Relaxed structures: Fm-3m BaSe(100) on Fm-3m SrS(100)

4 cells of BaSe(100) on 5 of SrS(100), with [01-1] along [01-3]; the film is strained by +1.9% and +1.9% in the plane and −0.4% along its normal. The learned potential PET-MAD placed the film on the substrate, for up to three pairs of terminations. DFT then relaxed up to 6 Å on each side of the interface, with the rest of the substrate held and the rest of the film rigid, and the same atoms of each slab alone.

The interface (24 Ba, 30 S, 24 Se and 30 Sr atoms), relaxed in r2SCAN+rVV10:
108
Lattice="4.2603 8.5205 0 -8.5205 4.2603 0 0 0 48" pbc="T T F"
S -8.517 4.264 6.641
S -4.257 4.264 6.641
S 0.004 4.264 6.641
S -4.257 8.524 6.641
S 0.004 8.524 6.641
Sr -2.126 2.133 6.687
Sr -6.387 6.393 6.687
Sr -2.126 6.393 6.687
Sr 2.134 6.393 6.687
Sr -2.126 10.653 6.687
S -2.127 2.134 9.644
Sr -8.516 4.264 9.629
Sr -4.255 4.264 9.629
Sr 0.005 4.264 9.629
S -6.387 6.395 9.644
S -2.127 6.395 9.644
S 2.133 6.395 9.644
Sr -4.255 8.524 9.629
Sr 0.005 8.524 9.629
S -2.127 10.655 9.644
S 0 0 12.651
Sr -2.13 2.13 12.651
S -4.26 4.26 12.651
S 0 4.26 12.651
Sr -6.39 6.39 12.651
Sr -2.13 6.39 12.651
Sr 2.13 6.39 12.651
S -4.26 8.521 12.651
S 0 8.521 12.651
Sr -2.13 10.651 12.651
Sr 0 0 15.664
S -2.13 2.13 15.664
Sr -4.26 4.26 15.664
Sr 0 4.26 15.664
S -6.39 6.39 15.664
S -2.13 6.39 15.664
S 2.13 6.39 15.664
Sr -4.26 8.521 15.664
Sr 0 8.521 15.664
S -2.13 10.651 15.664
S -4.282 8.519 18.608
Sr -2.11 2.126 18.684
S 0.021 4.23 18.693
S -4.218 4.257 18.68
Sr -6.402 6.331 18.668
Sr -2.082 6.397 18.655
Sr 2.087 6.41 18.683
S 4.228 8.503 18.693
S 0.002 8.569 18.682
Sr -2.133 10.682 18.683
Sr -4.311 8.481 21.426
Sr -4.097 4.34 21.647
S -2.049 6.496 21.591
Sr 0.103 4.178 21.694
S -6.325 6.239 21.655
S 2.022 6.362 21.712
Sr -0.085 8.671 21.702
S -2.225 10.681 21.678
S -2.079 2.152 21.771
Sr 4.177 8.413 21.752
Ba -1.803 2.325 25.018
Se 1.374 3.488 25
Ba -6.063 4.572 24.991
Se -2.946 5.421 25.015
Ba 0.5 6.555 24.984
Se 3.678 7.722 24.997
Se -0.587 9.634 24.989
Ba -3.737 8.751 25.088
Se -5.994 4.471 28.247
Ba -2.787 5.508 28.245
Se 0.42 6.595 28.25
Se -3.839 8.734 28.242
Se -1.724 2.331 28.296
Ba 1.454 3.408 28.251
Ba 3.605 7.683 28.261
Ba -0.629 9.791 28.252
Ba -1.72 2.336 31.548
Se 1.475 3.401 31.548
Ba -5.98 4.466 31.548
Se -2.785 5.531 31.548
Ba 0.41 6.596 31.548
Se 3.606 7.661 31.548
Ba -3.85 8.726 31.548
Se -0.655 9.791 31.548
Se -1.72 2.336 34.838
Ba 1.475 3.401 34.838
Se -5.98 4.466 34.838
Ba -2.785 5.531 34.838
Se 0.41 6.596 34.838
Ba 3.606 7.661 34.838
Se -3.85 8.726 34.838
Ba -0.655 9.791 34.838
Ba -1.716 2.338 38.14
Se 1.474 3.402 38.134
Ba -5.976 4.468 38.14
Se -2.786 5.532 38.134
Ba 0.414 6.598 38.14
Se 3.605 7.662 38.134
Ba -3.846 8.728 38.14
Se -0.656 9.792 38.134
Ba 1.476 3.399 41.343
Ba -2.784 5.529 41.343
Ba 3.606 7.659 41.343
Ba -0.654 9.789 41.343
Se -1.72 2.333 41.369
Se -5.981 4.464 41.369
Se 0.41 6.594 41.369
Se -3.85 8.724 41.369

The strained slab of Fm-3m BaSe(100) alone (24 Ba and 24 Se atoms), relaxed in r2SCAN+rVV10:
48
Lattice="4.2603 8.5205 0 -8.5205 4.2603 0 0 0 30.24" pbc="T T F"
Se 1.48 3.396 6.939
Se -2.778 5.527 6.939
Se 3.613 7.656 6.939
Se -0.649 9.787 6.94
Ba -1.712 2.331 6.969
Ba -5.974 4.461 6.968
Ba 0.418 6.59 6.968
Ba -3.84 8.721 6.969
Se -1.714 2.334 10.181
Ba 1.482 3.398 10.173
Se -5.974 4.464 10.181
Ba -2.778 5.528 10.174
Se 0.416 6.595 10.181
Ba 3.613 7.658 10.173
Se -3.844 8.725 10.181
Ba -0.648 9.789 10.174
Ba -1.714 2.333 13.479
Se 1.482 3.398 13.479
Ba -5.974 4.463 13.479
Se -2.779 5.528 13.479
Ba 0.417 6.593 13.479
Se 3.612 7.658 13.479
Ba -3.844 8.723 13.479
Se -0.648 9.789 13.479
Se -1.714 2.333 16.77
Ba 1.482 3.398 16.77
Se -5.974 4.463 16.77
Ba -2.779 5.528 16.77
Se 0.417 6.593 16.77
Ba 3.612 7.658 16.77
Se -3.844 8.723 16.77
Ba -0.648 9.789 16.77
Ba -1.71 2.336 20.072
Se 1.481 3.399 20.066
Ba -5.97 4.466 20.072
Se -2.78 5.529 20.066
Ba 0.42 6.596 20.072
Se 3.611 7.66 20.066
Ba -3.84 8.726 20.072
Se -0.649 9.79 20.066
Se -1.714 2.331 23.301
Ba 1.482 3.396 23.275
Se -5.974 4.461 23.301
Ba -2.778 5.526 23.275
Se 0.416 6.591 23.301
Ba 3.612 7.657 23.275
Se -3.844 8.721 23.301
Ba -0.648 9.787 23.275
